Relaxed structures from a DFT study of an adlayer of dmbd on Al-terminated RuAl(100)

They can include metastable forms and reference structures, such as a clean host or a free molecule. Learned potentials proposed many of the starting structures, and made any amorphous part.

A slab (Al48C24H40Ru36), relaxed in rev-vdW-DF2 with the first 48 atoms held:
148
Lattice="10.7907 0 0 -4.1503 9.9606 0 0 0 30" pbc="T T F"
Al 0 0 6
Al 4.15 0.83 6
Al 8.3 1.66 6
Al 1.66 2.49 6
Al 5.81 3.32 6
Al -0.83 4.15 6
Al 3.32 4.98 6
Al 7.471 5.81 6
Al 0.83 6.64 6
Al 4.98 7.471 6
Al -1.66 8.3 6
Al 2.49 9.131 6
Ru 2.075 0.415 7.496
Ru 6.225 1.245 7.496
Ru -0.415 2.075 7.496
Ru 3.735 2.905 7.496
Ru 7.886 3.735 7.496
Ru 1.245 4.565 7.496
Ru 5.395 5.395 7.496
Ru -1.245 6.225 7.496
Ru 2.905 7.056 7.496
Ru 7.055 7.886 7.496
Ru 0.415 8.716 7.496
Ru 4.565 9.546 7.496
Al 0 0 8.993
Al 4.15 0.83 8.993
Al 8.3 1.66 8.993
Al 1.66 2.49 8.993
Al 5.81 3.32 8.993
Al -0.83 4.15 8.993
Al 3.32 4.98 8.993
Al 7.471 5.81 8.993
Al 0.83 6.64 8.993
Al 4.98 7.471 8.993
Al -1.66 8.3 8.993
Al 2.49 9.131 8.993
Ru 2.075 0.415 10.489
Ru 6.225 1.245 10.489
Ru -0.415 2.075 10.489
Ru 3.735 2.905 10.489
Ru 7.886 3.735 10.489
Ru 1.245 4.565 10.489
Ru 5.395 5.395 10.489
Ru -1.245 6.225 10.489
Ru 2.905 7.056 10.489
Ru 7.055 7.886 10.489
Ru 0.415 8.716 10.489
Ru 4.565 9.546 10.489
Al 0.002 0.015 12.003
Al 4.142 0.782 12.018
Al 8.295 1.634 12.01
Al 1.652 2.471 11.992
Al 5.81 3.293 11.959
Al -0.83 4.133 11.953
Al 3.317 4.985 11.956
Al 7.461 5.842 11.953
Al 0.844 6.672 11.985
Al 4.983 7.487 12.003
Al -1.646 8.342 12.014
Al 2.49 9.13 12.018
Ru -1.235 6.248 13.429
Ru -0.401 2.068 13.522
Ru 3.728 2.862 13.453
Ru 7.867 3.732 13.458
Ru 1.236 4.589 13.468
Ru 5.396 5.403 13.463
Ru 2.895 7.064 13.521
Ru 7.059 7.96 13.548
Ru 2.059 0.414 13.599
Ru 6.212 1.196 13.555
Ru 0.432 8.692 13.615
Ru 4.584 9.528 13.565
Al -0.85 4.15 14.735
Al 3.325 4.953 14.731
Al 7.486 5.823 14.709
Al 5.764 3.312 14.761
Al 8.298 1.695 14.949
Al 1.706 2.573 14.968
Al 0.759 6.608 15.044
Al 5.03 7.446 15.013
Al -0.031 0.136 15.133
Al 4.156 0.815 15.064
Al -1.659 8.272 15.051
Al 2.565 9.087 15.09
H -2.211 6.533 16.683
H 2.516 7.344 16.726
H -0.587 5.38 16.75
H 4.109 6.119 16.78
C 8.012 1.9 16.937
H 7.165 2.603 17.001
C 1.919 2.79 16.985
C 0.3 6.03 16.991
C 4.97 6.808 16.983
C -2.055 7.605 16.982
C 3.996 0.842 17.118
H 5.843 6.152 17.149
C 2.594 8.395 17.072
H 5.324 9.62 17.148
C 10.398 0.271 17.193
H 2.979 0.427 17.245
H 7.619 0.896 17.183
H 1.619 1.746 17.169
H 1.109 5.334 17.242
H -3.052 8 17.214
H 1.085 3.428 17.3
H 1.59 8.667 17.428
H 4.703 0.099 17.503
C 3.16 3.089 17.708
H -3.777 9.596 17.656
C 4.152 2.138 17.796
C 9.09 2.291 17.861
C 10.172 1.467 18.046
H 8.252 4.263 18.124
H 2.735 5.181 18.096
C -1.154 7.655 18.147
C -0.028 6.883 18.157
C 4.687 7.648 18.152
C 3.563 8.439 18.18
H 6.079 1.578 18.599
C 3.198 4.313 18.578
C 8.854 3.531 18.689
C 5.274 2.291 18.791
H 5.716 3.297 18.812
H 4.212 4.611 18.871
H -1.011 4.036 18.999
H 1.258 1.2 19.133
H 6.572 7.098 19.06
H -2.446 9.086 19.128
H 1.896 6.785 19.159
C 0.26 1.638 19.264
C 5.626 7.588 19.329
C -1.554 8.488 19.341
H 8.049 0.229 19.426
C 0.822 6.754 19.392
C 3.266 9.283 19.394
H 2.217 9.604 19.41
H 2.623 4.133 19.507
H 0.396 2.689 19.556
H 8.281 3.299 19.608
H 5.862 8.584 19.734
H -0.758 9.184 19.651
H 4.895 2.087 19.812
H 0.634 5.781 19.883
H -0.206 1.126 20.128
H 0.618 7.538 20.132
H 5.18 7.004 20.157
H -1.791 7.856 20.216
H 3.459 8.728 20.326

A slab (Al48C30H50Ru36), relaxed in rev-vdW-DF2 with the first 48 atoms held:
164
Lattice="10.7907 0 0 -4.1503 9.9606 0 0 0 30" pbc="T T F"
Al 0 0 6
Al 4.15 0.83 6
Al 8.3 1.66 6
Al 1.66 2.49 6
Al 5.81 3.32 6
Al -0.83 4.15 6
Al 3.32 4.98 6
Al 7.471 5.81 6
Al 0.83 6.64 6
Al 4.98 7.471 6
Al -1.66 8.3 6
Al 2.49 9.131 6
Ru 2.075 0.415 7.496
Ru 6.225 1.245 7.496
Ru -0.415 2.075 7.496
Ru 3.735 2.905 7.496
Ru 7.886 3.735 7.496
Ru 1.245 4.565 7.496
Ru 5.395 5.395 7.496
Ru -1.245 6.225 7.496
Ru 2.905 7.056 7.496
Ru 7.055 7.886 7.496
Ru 0.415 8.716 7.496
Ru 4.565 9.546 7.496
Al 0 0 8.993
Al 4.15 0.83 8.993
Al 8.3 1.66 8.993
Al 1.66 2.49 8.993
Al 5.81 3.32 8.993
Al -0.83 4.15 8.993
Al 3.32 4.98 8.993
Al 7.471 5.81 8.993
Al 0.83 6.64 8.993
Al 4.98 7.471 8.993
Al -1.66 8.3 8.993
Al 2.49 9.131 8.993
Ru 2.075 0.415 10.489
Ru 6.225 1.245 10.489
Ru -0.415 2.075 10.489
Ru 3.735 2.905 10.489
Ru 7.886 3.735 10.489
Ru 1.245 4.565 10.489
Ru 5.395 5.395 10.489
Ru -1.245 6.225 10.489
Ru 2.905 7.056 10.489
Ru 7.055 7.886 10.489
Ru 0.415 8.716 10.489
Ru 4.565 9.546 10.489
Al 4.116 0.788 11.945
Al 5.832 3.368 11.945
Al 8.33 1.683 11.985
Al 1.625 2.471 11.991
Al -0.801 4.143 12.006
Al 3.329 5.017 11.994
Al 7.494 5.844 12.003
Al 0.845 6.614 12.002
Al 4.967 7.501 12.011
Al -1.675 8.269 12.006
Al 2.485 9.096 11.983
Al 6.604 9.959 12.006
Ru 6.217 1.253 13.376
Ru 3.733 2.901 13.415
Ru 2.017 0.356 13.5
Ru 7.935 3.785 13.509
Ru 1.284 4.537 13.532
Ru 5.439 5.466 13.51
Ru 0.411 8.652 13.513
Ru 4.494 9.593 13.534
Ru -0.435 2.056 13.576
Ru -1.206 6.202 13.556
Ru 2.906 7.072 13.571
Ru 7.018 7.914 13.563
Al 4.127 0.817 14.676
Al 5.811 3.344 14.684
Al 1.741 2.411 14.917
Al 3.429 4.911 14.915
Al 8.176 1.746 14.992
Al -0.712 4.105 15.048
Al 7.543 5.846 15.039
Al 0.916 6.54 15.043
Al -1.646 8.251 15.018
Al 2.387 9.227 15.001
Al 10.691 0.006 15.068
Al 4.925 7.534 15.051
H 6.224 2.351 16.525
H 5.235 0.777 16.566
H 9.035 0.353 16.745
H 3.853 8.788 16.785
C 7.299 2.272 16.861
C 3.777 4.584 16.947
H 6.628 7.009 16.903
C 1.665 9.835 16.911
C 2.067 2.241 16.955
H 1.5 3.205 16.997
H 2.696 4.856 17.028
C 4.406 7.862 17.036
C -1.847 8.542 17.029
H -2.872 8.952 16.976
C 10.095 0.263 17.057
H 7.632 3.299 17.061
C -0.74 4.116 17.113
H -1.433 4.982 17.125
C 7.277 6.13 17.058
C 0.895 6.517 17.106
H -0.18 6.795 17.09
H 1.414 1.414 17.241
H 4.396 5.441 17.22
H 0.912 9.078 17.16
H -1.181 9.396 17.218
H -0.384 1.283 17.323
H 6.607 5.301 17.329
H 3.634 7.117 17.267
H -1.311 3.217 17.365
H 1.48 7.402 17.375
C 3.218 2.334 17.817
C 4.04 3.449 17.803
C 6.598 0.274 18.096
C 7.304 1.442 18.077
C 0.302 4.336 18.123
C 1.082 5.476 18.117
C -1.785 7.565 18.137
C -2.579 6.444 18.161
C 5.247 8.168 18.208
C 5.985 9.317 18.224
H 5.846 4.298 18.621
H 2.668 0.519 18.851
H 4.4 0.894 18.934
C 3.394 1.33 18.924
C 5.062 3.588 18.892
H 2.738 6.509 19.042
H -0.146 2.469 19.109
H 5.533 2.636 19.149
H 5.042 6.214 19.11
H -0.111 8.57 19.059
H 8.463 2.894 19.183
H 2.043 8.402 19.179
H 0.707 0.646 19.314
C 8.017 1.906 19.318
C 0.387 3.402 19.304
H 7.558 4.726 19.316
C 2.001 5.739 19.282
C -0.91 7.873 19.325
C 8.22 5.592 19.405
C 5.215 7.256 19.402
C 2.407 9.418 19.359
C -4.031 9.695 19.46
H 8.814 1.209 19.61
H 1.423 3.156 19.574
H 2.548 4.84 19.599
H -1.564 5.222 19.644
H -0.451 6.971 19.749
H 4.588 3.975 19.816
H -3.34 8.898 19.765
H 3.4 9.349 19.822
H 3.256 1.811 19.911
H 6.146 7.293 19.979
H 4.401 7.528 20.099
H -1.482 8.345 20.147
H 1.739 9.872 20.117
H 7.33 1.967 20.182
H -0.068 3.854 20.205
H 1.434 6.088 20.166
H 7.889 6.166 20.289
H 6.096 9.87 20.327

A slab (Al48C30H50Ru36), relaxed in rev-vdW-DF2 with the first 48 atoms held:
164
Lattice="10.7907 0 0 -4.1503 9.9606 0 0 0 30" pbc="T T F"
Al 0 0 6
Al 4.15 0.83 6
Al 8.3 1.66 6
Al 1.66 2.49 6
Al 5.81 3.32 6
Al -0.83 4.15 6
Al 3.32 4.98 6
Al 7.471 5.81 6
Al 0.83 6.64 6
Al 4.98 7.471 6
Al -1.66 8.3 6
Al 2.49 9.131 6
Ru 2.075 0.415 7.496
Ru 6.225 1.245 7.496
Ru -0.415 2.075 7.496
Ru 3.735 2.905 7.496
Ru 7.886 3.735 7.496
Ru 1.245 4.565 7.496
Ru 5.395 5.395 7.496
Ru -1.245 6.225 7.496
Ru 2.905 7.056 7.496
Ru 7.055 7.886 7.496
Ru 0.415 8.716 7.496
Ru 4.565 9.546 7.496
Al 0 0 8.993
Al 4.15 0.83 8.993
Al 8.3 1.66 8.993
Al 1.66 2.49 8.993
Al 5.81 3.32 8.993
Al -0.83 4.15 8.993
Al 3.32 4.98 8.993
Al 7.471 5.81 8.993
Al 0.83 6.64 8.993
Al 4.98 7.471 8.993
Al -1.66 8.3 8.993
Al 2.49 9.131 8.993
Ru 2.075 0.415 10.489
Ru 6.225 1.245 10.489
Ru -0.415 2.075 10.489
Ru 3.735 2.905 10.489
Ru 7.886 3.735 10.489
Ru 1.245 4.565 10.489
Ru 5.395 5.395 10.489
Ru -1.245 6.225 10.489
Ru 2.905 7.056 10.489
Ru 7.055 7.886 10.489
Ru 0.415 8.716 10.489
Ru 4.565 9.546 10.489
Al 4.116 0.791 11.946
Al 5.836 3.368 11.945
Al 10.757 0 12.01
Al 8.331 1.679 11.984
Al 1.63 2.469 11.993
Al -0.8 4.145 12.003
Al 3.326 5.02 11.992
Al 7.494 5.837 12.005
Al 0.848 6.616 12.005
Al 4.967 7.504 12.007
Al -1.68 8.266 12.004
Al 2.481 9.096 11.985
Ru 6.216 1.25 13.377
Ru 3.739 2.909 13.415
Ru 2.025 0.349 13.508
Ru 7.942 3.766 13.512
Ru 1.288 4.54 13.533
Ru 5.431 5.471 13.501
Ru 0.393 8.651 13.511
Ru 4.494 9.594 13.535
Ru -0.428 2.064 13.572
Ru -1.206 6.196 13.554
Ru 2.914 7.081 13.575
Ru 7.016 7.909 13.563
Al 4.128 0.82 14.682
Al 5.815 3.347 14.678
Al 1.766 2.416 14.914
Al 3.427 4.934 14.916
Al 8.175 1.723 14.999
Al -0.703 4.105 15.042
Al 7.527 5.822 15.021
Al 0.918 6.548 15.047
Al -1.66 8.223 15.032
Al 2.367 9.215 14.996
Al 10.709 0.021 15.055
Al 4.934 7.555 15.064
H 5.215 0.819 16.532
H 6.276 2.345 16.562
H 3.974 8.946 16.741
H 9.139 0.52 16.792
C 2.203 2.222 16.947
C 7.336 2.173 16.905
H -3.049 8.675 16.918
C 1.562 9.826 16.872
C 10.205 0.356 17.044
H 1.547 3.125 17.017
C 3.723 4.695 16.954
H 2.617 4.86 17
C 7.198 5.925 17.035
H 6.441 6.728 16.973
C 4.455 7.995 17.049
H 7.733 3.167 17.147
C -0.689 4.109 17.106
H -1.373 4.985 17.101
C 0.879 6.551 17.112
H -0.197 6.821 17.104
C -1.993 8.384 17.051
H 0.75 9.118 17.082
H 1.638 1.33 17.225
H 6.649 4.994 17.237
H 4.246 5.61 17.236
H -0.189 1.35 17.285
H 3.627 7.32 17.307
H -1.451 9.307 17.305
H -1.265 3.216 17.365
H 1.457 7.441 17.377
C 3.349 2.411 17.806
C 4.071 3.594 17.817
C 6.487 0.192 18.082
C 7.281 1.303 18.094
C 0.346 4.343 18.114
C 1.089 5.508 18.121
C 8.131 6.241 18.137
C -1.923 7.401 18.153
C 5.306 8.294 18.22
C 6.088 9.414 18.212
H 3.203 0.433 18.658
H 5.554 4.783 18.845
C 3.605 1.419 18.902
H 5.84 3.033 18.943
C 5.067 3.811 18.924
H 0.056 2.41 19.036
H 1.193 0.349 19.12
H 4.669 1.312 19.13
H 7.799 4.327 19.085
H 2.619 6.661 19.113
H 8.796 2.416 19.17
H 1.496 8.498 19.193
C 0.465 3.394 19.279
C 8.186 5.32 19.331
C 1.982 5.795 19.301
H 4.621 6.54 19.292
H -0.511 8.622 19.256
C 2.203 9.319 19.327
C 8.021 1.667 19.352
C 5.252 7.419 19.446
C -1.119 7.722 19.387
C -3.875 9.784 19.41
H 1.504 3.254 19.604
H 2.626 4.944 19.56
H 3.168 8.891 19.63
H -1.585 5.203 19.716
H -0.446 6.901 19.667
H 6.25 7.066 19.735
H 8.492 0.786 19.806
H 3.107 1.744 19.837
H 4.566 3.771 19.91
H -3.587 8.909 20.004
H 10.518 0.501 20.09
H 7.34 2.084 20.119
H -0.091 3.772 20.159
H 7.58 5.701 20.175
H 1.387 6.019 20.207
H 1.852 9.922 20.184
H -1.773 7.894 20.261
H 4.853 7.958 20.324

A slab (Al48C30H50Ru36), relaxed in rev-vdW-DF2 with the first 48 atoms held:
164
Lattice="10.7907 0 0 -4.1503 9.9606 0 0 0 30" pbc="T T F"
Al 0 0 6
Al 4.15 0.83 6
Al 8.3 1.66 6
Al 1.66 2.49 6
Al 5.81 3.32 6
Al -0.83 4.15 6
Al 3.32 4.98 6
Al 7.471 5.81 6
Al 0.83 6.64 6
Al 4.98 7.471 6
Al -1.66 8.3 6
Al 2.49 9.131 6
Ru 2.075 0.415 7.496
Ru 6.225 1.245 7.496
Ru -0.415 2.075 7.496
Ru 3.735 2.905 7.496
Ru 7.886 3.735 7.496
Ru 1.245 4.565 7.496
Ru 5.395 5.395 7.496
Ru -1.245 6.225 7.496
Ru 2.905 7.056 7.496
Ru 7.055 7.886 7.496
Ru 0.415 8.716 7.496
Ru 4.565 9.546 7.496
Al 0 0 8.993
Al 4.15 0.83 8.993
Al 8.3 1.66 8.993
Al 1.66 2.49 8.993
Al 5.81 3.32 8.993
Al -0.83 4.15 8.993
Al 3.32 4.98 8.993
Al 7.471 5.81 8.993
Al 0.83 6.64 8.993
Al 4.98 7.471 8.993
Al -1.66 8.3 8.993
Al 2.49 9.131 8.993
Ru 2.075 0.415 10.489
Ru 6.225 1.245 10.489
Ru -0.415 2.075 10.489
Ru 3.735 2.905 10.489
Ru 7.886 3.735 10.489
Ru 1.245 4.565 10.489
Ru 5.395 5.395 10.489
Ru -1.245 6.225 10.489
Ru 2.905 7.056 10.489
Ru 7.055 7.886 10.489
Ru 0.415 8.716 10.489
Ru 4.565 9.546 10.489
Al 0.035 0.039 11.946
Al 4.955 7.423 11.945
Al 4.184 0.83 12.01
Al 8.31 1.695 11.985
Al 1.681 2.525 12.003
Al 5.823 3.286 12.006
Al -0.849 4.174 12.006
Al 3.296 4.954 12.005
Al 7.466 5.771 11.991
Al 0.8 6.645 12.002
Al -1.629 8.323 11.993
Al 2.46 9.113 11.983
Ru 7.052 7.883 13.415
Ru 4.575 9.54 13.377
Ru 2.124 0.482 13.509
Ru 6.297 1.197 13.535
Ru -0.391 2.14 13.51
Ru 5.361 5.32 13.501
Ru -1.287 6.251 13.532
Ru 2.848 7.026 13.512
Ru 3.775 2.882 13.563
Ru 7.875 3.71 13.576
Ru 1.207 4.594 13.555
Ru 0.429 8.725 13.572
Al 0.022 0.01 14.683
Al 4.977 7.444 14.676
Al 7.364 5.857 14.916
Al -1.765 8.375 14.914
Al 8.425 1.576 14.994
Al 1.663 2.569 15.035
Al -0.919 4.242 15.047
Al 3.266 4.972 15.019
Al 0.702 6.682 15.044
Al 2.617 9.069 15.001
Al 4.231 0.806 15.053
Al 5.855 3.233 15.067
H 9.729 0.008 16.529
H 4.513 8.444 16.565
H 5.809 0.316 16.784
H 6.822 1.851 16.75
C 9.238 0.965 16.868
H 3.067 2.14 16.914
C -2.195 8.571 16.948
C 3.454 8.625 16.908
C 4.741 0.464 17.039
H 4.366 4.085 16.973
C 3.603 4.882 17.032
H 8.177 5.937 16.999
C 7.071 6.102 16.955
H -1.538 7.669 17.02
H 10.054 1.67 17.074
C 2.009 2.42 17.054
C 6.327 2.795 17.055
H 0.174 3.933 17.118
C -0.896 4.226 17.112
H 1.359 5.776 17.095
C 0.686 6.659 17.107
H 6.547 5.188 17.238
H 4.146 5.818 17.227
H 3.05 7.636 17.153
H -1.63 9.465 17.222
H 1.479 1.493 17.316
H 7.144 3.48 17.318
H 0.207 9.424 17.274
H 9.296 3.346 17.367
H 1.273 7.542 17.374
C 6.725 7.204 17.818
C -3.341 8.385 17.806
C 8.465 0.644 18.08
C 2.674 4.566 18.137
C -1.099 5.27 18.122
C -0.35 6.43 18.116
C 3.515 9.499 18.095
C 4.699 1.361 18.21
C 5.474 2.487 18.222
C 1.939 3.405 18.155
H 0.958 0.403 18.656
H 5.237 6.02 18.843
C 5.73 6.989 18.925
H 4.961 7.77 18.947
C -3.598 9.379 18.9
H -0.041 8.358 19.042
H 2.981 0.415 19.117
H 8.138 4.137 19.104
H 2.976 6.492 19.067
H 6.129 9.488 19.126
H 9.328 2.289 19.188
H 1.982 8.41 19.171
C 8.606 1.481 19.322
H 0.551 2.17 19.275
H 6.113 4.262 19.29
C -1.996 4.987 19.301
C 2.623 5.49 19.326
C -0.462 7.379 19.282
C 3.874 0.981 19.406
C 1.137 3.085 19.392
C 2.775 9.14 19.354
C 5.521 3.357 19.452
H 7.647 1.927 19.618
H 8.168 5.848 19.572
H -1.501 7.531 19.603
H 0.444 3.896 19.655
H 1.61 5.582 19.738
H 6.475 0.067 19.818
H 4.516 3.666 19.768
H -3.103 9.054 19.837
H 6.232 7.023 19.91
H 3.546 1.855 19.98
H 4.44 0.34 20.106
H 3.451 8.701 20.114
H 8.942 0.875 20.184
H -1.404 4.739 20.202
H 3.262 5.131 20.155
H 0.085 6.993 20.163
H 5.962 2.829 20.317
H 1.79 2.945 20.272

A slab (Al48C36H60Ru36), relaxed in rev-vdW-DF2 with the first 48 atoms held:
180
Lattice="10.7907 0 0 -4.1503 9.9606 0 0 0 30" pbc="T T F"
Al 0 0 6
Al 4.15 0.83 6
Al 8.3 1.66 6
Al 1.66 2.49 6
Al 5.81 3.32 6
Al -0.83 4.15 6
Al 3.32 4.98 6
Al 7.471 5.81 6
Al 0.83 6.64 6
Al 4.98 7.471 6
Al -1.66 8.3 6
Al 2.49 9.131 6
Ru 2.075 0.415 7.496
Ru 6.225 1.245 7.496
Ru -0.415 2.075 7.496
Ru 3.735 2.905 7.496
Ru 7.886 3.735 7.496
Ru 1.245 4.565 7.496
Ru 5.395 5.395 7.496
Ru -1.245 6.225 7.496
Ru 2.905 7.056 7.496
Ru 7.055 7.886 7.496
Ru 0.415 8.716 7.496
Ru 4.565 9.546 7.496
Al 0 0 8.993
Al 4.15 0.83 8.993
Al 8.3 1.66 8.993
Al 1.66 2.49 8.993
Al 5.81 3.32 8.993
Al -0.83 4.15 8.993
Al 3.32 4.98 8.993
Al 7.471 5.81 8.993
Al 0.83 6.64 8.993
Al 4.98 7.471 8.993
Al -1.66 8.3 8.993
Al 2.49 9.131 8.993
Ru 2.075 0.415 10.489
Ru 6.225 1.245 10.489
Ru -0.415 2.075 10.489
Ru 3.735 2.905 10.489
Ru 7.886 3.735 10.489
Ru 1.245 4.565 10.489
Ru 5.395 5.395 10.489
Ru -1.245 6.225 10.489
Ru 2.905 7.056 10.489
Ru 7.055 7.886 10.489
Ru 0.415 8.716 10.489
Ru 4.565 9.546 10.489
Al 0.01 0.029 11.943
Al 4.968 7.443 11.944
Al 4.183 0.792 12.023
Al 8.264 1.692 12.005
Al 1.672 2.473 11.955
Al 5.86 3.28 11.997
Al -0.879 4.189 11.998
Al 3.307 5 11.955
Al 7.507 5.777 12.004
Al 0.799 6.678 12.023
Al -1.591 8.289 12.008
Al 2.423 9.142 12.008
Ru 7.094 7.895 13.404
Ru 4.526 9.536 13.411
Ru 2.118 0.368 13.523
Ru -0.443 2.126 13.466
Ru 3.786 2.897 13.451
Ru 1.195 4.574 13.453
Ru 5.423 5.344 13.463
Ru 2.862 7.104 13.529
Ru 6.236 1.223 13.616
Ru 7.884 3.735 13.618
Ru -1.256 6.247 13.612
Ru 0.417 8.716 13.704
Al 10.781 0.019 14.671
Al 1.669 2.491 14.685
Al 3.312 4.979 14.686
Al 4.992 7.449 14.673
Al 8.358 1.606 15.021
Al 7.412 5.866 15.015
Al 4.133 0.881 15.083
Al 5.86 3.26 15.076
Al -0.882 4.21 15.07
Al 0.845 6.589 15.087
Al -1.695 8.232 15.153
Al 2.527 9.201 15.165
H 6.261 7.688 16.273
H 5.341 9.749 16.287
C 9.294 0.801 16.735
H 3.288 2.647 16.656
H 1.685 4.832 16.672
C 6.464 6.675 16.72
H -0.533 1.339 16.783
H 5.504 6.132 16.773
C 3.556 1.61 16.959
H 0.275 3.304 17.037
H 4.694 4.171 17.034
C 1.408 5.867 16.968
C 5.632 3.563 17.095
C -0.666 3.909 17.088
H 3.41 7.955 17.097
H -2.603 9.481 17.063
H 2.618 1.082 17.192
H 2.34 6.401 17.212
C -2.057 8.509 17.151
C 2.876 8.934 17.171
H 9.313 3.212 17.344
H 6.443 4.259 17.357
H 1.873 8.638 17.531
H -1.06 8.821 17.517
C 8.793 0.522 18.106
C 4.46 1.645 18.122
C -0.539 4.935 18.144
C 0.488 5.836 18.12
C 6.966 6.961 18.088
C 5.487 2.545 18.156
C -2.756 7.777 18.266
C 3.577 9.666 18.289
H -0.448 1.804 18.918
H 7.473 2.733 18.923
H 8.252 4.748 18.872
H 5.41 5.695 18.918
H 0.737 7.803 18.969
H 0.112 9.639 18.99
H 1.683 3.354 19.238
C 6.122 6.466 19.243
C 4.117 0.735 19.26
C 9.64 1.029 19.256
C 6.446 2.661 19.304
H 3.192 4.442 19.316
C -1.52 4.828 19.273
C 0.814 6.745 19.262
H 3.05 0.842 19.51
H 1.862 6.591 19.568
H 10.241 0.207 19.684
H 5.529 7.296 19.669
C -2.365 8.203 19.656
C 3.184 9.232 19.678
C 2.512 3.756 19.826
H -1.278 8.207 19.797
H 3.468 8.175 19.834
H -2.699 9.242 19.84
H 2.098 9.277 19.831
H 6.248 3.583 19.881
H -1.337 3.91 19.861
H 6.414 1.81 19.993
H -1.505 5.684 19.956
H 9.047 1.456 20.08
H 6.71 6.043 20.071
H 0.184 6.592 20.144
H 4.694 0.934 20.17
H -2.807 7.578 20.441
H 3.666 9.817 20.471
H 0.972 2.108 21.125
C 2.701 3.402 21.107
H 3.543 5.97 21.25
C 1.815 2.38 21.775
C 3.817 3.966 21.906
C 4.125 5.273 21.855
H 2.374 1.457 22.008
H -0.542 4.929 22.117
H 4.962 2.155 22.219
H 1.024 5.731 22.404
H 4.969 5.681 22.416
H 0.977 8.081 22.498
H -2.746 8.612 22.563
H 1.413 2.757 22.73
C 4.582 3.017 22.792
C 0.019 5.574 22.815
C -0.05 8.053 22.87
C -0.689 6.884 23.053
H -0.524 9.008 23.101
C -2.998 7.77 23.209
H 5.436 3.521 23.265
C -2.097 6.824 23.526
H 3.942 2.608 23.591
H 6.769 7.723 23.587
H 8.382 4.696 23.793
H 0.124 5.006 23.754
C 8.295 5.635 24.363
H 7.257 5.729 24.707
H -1.845 5.529 25.246
